Relaxed crystal structures

LiZn (Fd-3m), relaxed in PBEsol:
{"group": "Fd-3m", "origin": 2, "cell": {"a": 6.055}, "sites": [["Li", "8a", 0.125, 0.125, 0.125], ["Zn", "8b", 0.375, 0.375, 0.375]]}

AcZn (Pm-3m), relaxed in r2SCAN:
{"group": "Pm-3m", "cell": {"a": 3.902}, "sites": [["Ac", "1a", 0, 0, 0], ["Zn", "1b", 0.5, 0.5, 0.5]]}

SrZn (Pnma), relaxed in r2SCAN:
{"group": "Pnma", "cell": {"a": 8.862, "b": 4.567, "c": 6.216}, "sites": [["Sr", "4c", 0.1781, 0.25, 0.1069], ["Zn", "4c", 0.0226, 0.25, 0.5875]]}

MgZn (Pmma), relaxed in r2SCAN:
{"group": "Pmma", "cell": {"a": 4.575, "b": 3.076, "c": 4.893}, "sites": [["Mg", "2e", 0.25, 0, 0.1957], ["Zn", "2f", 0.25, 0.5, 0.6763]]}

ZnGa (Cmcm), relaxed in r2SCAN:
{"group": "Cmcm", "cell": {"a": 2.672, "b": 15.633, "c": 3.066}, "sites": [["Zn", "4c", 0, 0.193, 0.25], ["Ga", "4c", 0, 0.4279, 0.25]]}
